Relaxed surfaces of Lu6WO12 (R-3)

Miller indices refer to the conventional cell with roughly a = 9.6 Å, c = 9.2 Å. A slab's termination, or an adsorbate's site, needn't be the most stable one. Unless it was free, the lattice is the bulk crystal's, which may come from another functional.

A (0001) slab (36 Lu, 72 O and 6 W atoms), relaxed in r2SCAN+rVV10 with the first 38 atoms held:
114
Lattice="9.568 0 0 4.784 8.2861 0 0 0 32.4766" pbc="T T F"
O 4.237 1.233 13.679
O 6.382 3.053 13.679
O 3.733 4 13.679
O 10.333 1.83 14.135
O 5.986 6.709 14.135
O 12.385 8.034 14.135
Lu 2.24 0.331 14.502
Lu 8.161 1.774 14.502
Lu 3.951 6.181 14.502
W 4.784 2.762 14.723
Lu 10.975 3.75 14.945
Lu 7.328 5.193 14.945
Lu 10.401 7.63 14.945
O 8.803 3.694 15.311
O 11.535 5.776 15.311
O 8.366 7.102 15.311
O 5.835 1.524 15.768
O 3.186 2.471 15.768
O 5.331 4.291 15.768
O 1.598 0.291 16.709
O 8.517 1.238 16.709
O 4.237 6.757 16.709
O 10.77 3.947 17.165
O 7.601 5.272 17.165
O 10.333 7.354 17.165
Lu 8.735 3.419 17.531
Lu 11.808 5.855 17.531
Lu 8.161 7.299 17.531
W 0 0 17.753
Lu 6.191 0.988 17.975
Lu 2.544 2.431 17.975
Lu 5.617 4.868 17.975
O 4.019 0.932 18.341
O 6.751 3.014 18.341
O 3.582 4.34 18.341
O 10.115 1.529 18.797
O 5.835 7.048 18.797
O 12.754 7.995 18.797
O 1.632 0.367 7.725
O 8.434 1.23 7.725
O 4.286 6.689 7.725
O 10.752 4.009 8.052
O 7.664 5.256 8.052
O 10.288 7.307 8.052
W 0 0 8.538
Lu 8.749 3.449 8.513
Lu 11.775 5.852 8.513
Lu 8.181 7.271 8.513
Lu 6.264 0.883 8.934
Lu 2.417 2.42 8.934
Lu 5.671 4.983 8.934
O 4.025 0.998 9.194
O 6.691 2.987 9.194
O 3.636 4.301 9.194
O 10.067 1.576 9.745
O 5.899 7.066 9.745
O 12.738 7.93 9.745
O 8.955 4.019 10.645
O 11.178 5.746 10.645
O 8.571 6.808 10.645
O 5.988 1.15 11.09
O 2.786 2.525 11.09
O 5.578 4.61 11.09
Lu 3.939 0.688 11.443
Lu 7.003 3.067 11.443
Lu 3.41 4.531 11.443
W 9.568 5.524 11.73
Lu 10.378 2.083 11.903
Lu 6.183 6.543 11.903
Lu 12.143 7.946 11.903
O 1.983 0.267 12.293
O 8.345 1.584 12.293
O 4.024 6.435 12.293
O 10.588 4.273 12.74
O 7.974 5.266 12.74
O 10.142 7.033 12.74
O 8.995 4.015 19.737
O 11.162 5.782 19.737
O 8.548 6.775 19.737
O 6.007 1.178 20.183
O 2.801 2.495 20.183
O 5.544 4.613 20.183
Lu 3.974 0.679 20.573
Lu 6.993 3.102 20.573
Lu 3.385 4.505 20.573
W 9.568 5.524 20.747
Lu 10.413 2.075 21.033
Lu 6.158 6.517 21.033
Lu 12.133 7.981 21.033
O 1.998 0.237 21.386
O 8.364 1.612 21.386
O 3.99 6.438 21.386
O 10.565 4.24 21.831
O 7.958 5.303 21.831
O 10.181 7.029 21.831
O 4.285 1.186 22.732
O 6.398 3.118 22.732
O 3.669 3.982 22.732
O 10.327 1.764 23.283
O 5.932 6.747 23.283
O 12.445 8.061 23.283
Lu 2.367 0.342 23.543
Lu 8.088 1.879 23.543
Lu 3.897 6.065 23.543
W 4.784 2.762 23.938
Lu 10.955 3.777 23.963
Lu 7.361 5.196 23.963
Lu 10.387 7.599 23.963
O 8.848 3.741 24.425
O 11.472 5.792 24.425
O 8.384 7.039 24.425
O 5.918 1.532 24.751
O 3.152 2.395 24.751
O 5.282 4.359 24.751
